Relaxed structures: P42/nmc HfO2(101) on I41/amd NbBO4(100)

3 cells of HfO2(101) on 2 of NbBO4(100), with [10-1] along [010]; the film is strained by +2.5% and −0.8% in the plane and −0.9% along its normal. The learned potential PET-MAD placed the film on the substrate, for up to three pairs of terminations. DFT then relaxed up to 6 Å on each side of the interface, with the rest of the substrate held and the rest of the film rigid, and the same atoms of each slab alone.

The strained slab of P42/nmc HfO2(101) alone (42 Hf and 84 O atoms), relaxed in r2SCAN+rVV10:
126
Lattice="0 6.2162 0 -10.9643 0 0 0 0 33.6" pbc="T T F"
O -9.62 2.571 7.184
O -5.962 2.57 7.183
O -2.304 2.567 7.18
O -8.145 6.028 7.474
O -4.489 6.028 7.476
O -0.833 6.027 7.475
Hf -9.971 0.775 8.056
Hf -6.317 0.776 8.055
Hf -2.66 0.775 8.055
Hf -8.302 3.868 8.163
Hf -4.647 3.869 8.163
Hf -0.991 3.866 8.161
O -10.047 4.649 8.735
O -6.393 4.649 8.733
O -2.737 4.648 8.732
O -7.875 2.021 8.987
O -4.218 2.022 8.987
O -0.567 2.019 8.988
O -9.751 0.589 10.084
O -6.096 0.59 10.082
O -2.443 0.588 10.084
O -8.203 4.126 10.394
O -4.548 4.126 10.392
O -0.894 4.125 10.394
Hf -8.172 1.885 11.001
Hf -4.517 1.884 11
Hf -0.863 1.884 11.002
Hf -10.052 4.968 10.963
Hf -6.396 4.969 10.963
Hf -2.742 4.968 10.962
O -9.972 2.713 11.566
O -6.317 2.713 11.566
O -2.663 2.713 11.567
O -7.997 0.028 11.848
O -4.345 0.027 11.848
O -0.689 0.028 11.848
O -9.922 4.856 13.032
O -6.267 4.856 13.032
O -2.613 4.856 13.032
O -8.095 2.151 13.311
O -4.44 2.151 13.311
O -0.785 2.151 13.311
Hf -9.922 2.985 13.886
Hf -6.267 2.985 13.886
Hf -2.612 2.985 13.886
Hf -8.095 6.112 13.901
Hf -4.44 6.112 13.901
Hf -0.785 6.112 13.901
O -9.922 0.729 14.476
O -6.268 0.729 14.476
O -2.613 0.729 14.476
O -8.094 4.241 14.755
O -4.44 4.241 14.755
O -0.785 4.241 14.755
O -9.922 2.844 15.938
O -6.267 2.844 15.938
O -2.613 2.844 15.938
O -8.095 0.139 16.217
O -4.44 0.139 16.217
O -0.785 0.139 16.217
Hf -9.922 0.973 16.792
Hf -6.267 0.973 16.792
Hf -2.612 0.973 16.792
Hf -8.095 4.1 16.807
Hf -4.44 4.1 16.807
Hf -0.785 4.1 16.807
O -9.922 4.934 17.382
O -6.268 4.934 17.382
O -2.613 4.934 17.382
O -8.094 2.229 17.661
O -4.44 2.229 17.661
O -0.785 2.229 17.661
O -9.922 0.833 18.844
O -6.267 0.833 18.844
O -2.613 0.833 18.844
O -8.095 4.343 19.123
O -4.44 4.343 19.123
O -0.785 4.343 19.123
Hf -8.095 2.088 19.713
Hf -4.44 2.088 19.713
Hf -0.785 2.088 19.713
Hf -9.922 5.177 19.698
Hf -6.267 5.177 19.698
Hf -2.612 5.177 19.698
O -9.922 2.921 20.288
O -6.268 2.921 20.288
O -2.613 2.921 20.288
O -8.094 0.217 20.567
O -4.44 0.217 20.567
O -0.785 0.217 20.567
O -10.024 5.04 21.749
O -6.369 5.04 21.749
O -2.715 5.04 21.749
O -8.044 2.365 22.03
O -4.389 2.365 22.03
O -0.734 2.365 22.03
Hf -7.966 0.103 22.637
Hf -4.311 0.103 22.637
Hf -0.657 0.103 22.637
Hf -9.843 3.187 22.601
Hf -6.188 3.187 22.601
Hf -2.534 3.187 22.601
O -9.813 0.945 23.201
O -6.158 0.945 23.201
O -2.504 0.945 23.201
O -8.27 4.489 23.527
O -4.615 4.489 23.527
O -0.961 4.489 23.527
O -10.146 3.046 24.615
O -6.491 3.046 24.615
O -2.836 3.046 24.615
O -7.968 0.434 24.87
O -4.313 0.434 24.87
O -0.658 0.434 24.87
Hf -9.711 1.211 25.444
Hf -6.056 1.211 25.444
Hf -2.401 1.211 25.444
Hf -8.052 4.3 25.557
Hf -4.397 4.3 25.557
Hf -0.742 4.3 25.557
O -9.872 5.26 26.134
O -6.217 5.26 26.134
O -2.562 5.26 26.134
O -8.405 2.506 26.436
O -4.751 2.506 26.436
O -1.096 2.506 26.436
